Relaxed point defects in Ca4Ni3C3N2 (C2/m)

Each is one defect in a periodic cell, named by the atoms that it adds and removes. Nearby atoms may have rearranged, and its site needn't be the most stable one. Unless it was free, the lattice is the bulk crystal's, which may come from another functional.

One interstitial As atom (AsC18Ca24N12Ni18), relaxed in r2SCAN with the lattice free:
73
Lattice="-2.4219 5.5736 -8.4437 2.4219 5.5736 8.4437 6.6958 0 -16.7773" pbc="T T T"
Ca 4.138 5.571 -21.797
N 4.513 3.723 -20.032
N 4.513 7.42 -20.032
Ca 4.462 5.571 -18.226
Ni 1.333 5.571 -17.133
C 6.594 5.571 -16.852
Ni 6.648 3.711 -16.79
Ni 6.648 7.431 -16.79
Ca 3.174 3.701 -15.423
Ni 5.535 5.571 -15.35
Ca 3.174 7.442 -15.423
Ni 5.577 1.841 -15.336
Ni 5.577 9.301 -15.336
C 4.332 1.832 -14.101
C 4.306 5.571 -14.099
C 4.332 9.31 -14.101
N 3.128 5.571 -13.582
Ca 0.783 5.571 -13.388
Ca 6.514 3.688 -13.264
Ca 6.514 7.454 -13.264
Ca 3.48 3.747 -11.837
Ca 3.48 7.395 -11.837
N 1.127 3.739 -11.633
N 6.934 5.571 -11.561
N 1.127 7.403 -11.633
C 5.762 1.952 -11.091
C 5.742 5.571 -11.06
C 5.762 9.191 -11.091
Ni 4.534 2.008 -9.859
Ni 4.534 9.134 -9.859
Ca 1.172 5.571 -9.776
Ni 4.5 5.571 -9.804
Ca 6.969 3.759 -9.721
Ca 6.969 7.383 -9.721
C 3.487 1.877 -8.37
Ni 3.328 3.724 -8.362
Ni -2.404 5.571 -8.428
C 3.337 5.571 -8.391
Ni 3.328 7.418 -8.362
C 3.487 9.266 -8.37
Ca -0.257 3.733 -7.054
Ca -0.257 7.41 -7.054
Ni 2.206 5.571 -6.96
Ca 5.508 5.571 -6.98
Ni 2.251 1.989 -6.9
Ni 2.251 9.153 -6.9
C 0.961 5.571 -5.736
C 0.994 1.994 -5.629
C 0.994 9.148 -5.629
N -0.206 5.571 -5.205
N 5.592 3.74 -5.114
N 5.592 7.403 -5.114
Ca 3.228 3.738 -4.913
Ca 3.228 7.405 -4.913
Ca 0.162 3.721 -3.445
Ca 0.162 7.422 -3.445
Ca 5.915 5.571 -3.327
N 3.532 5.571 -3.169
C 2.372 1.839 -2.668
C 2.349 5.571 -2.673
C 2.372 9.304 -2.668
Ni 1.052 5.571 -1.487
Ni 1.132 1.86 -1.422
Ca 3.578 3.673 -1.368
Ca 3.578 7.47 -1.368
Ni 1.132 9.282 -1.422
C 0.005 1.857 0.008
C 0.005 9.286 0.008
As 4.143 5.571 0.569
Ca 1.762 5.571 1.594
N 2.218 3.698 3.25
N 2.218 7.445 3.25
Ca 2.577 5.571 5.034
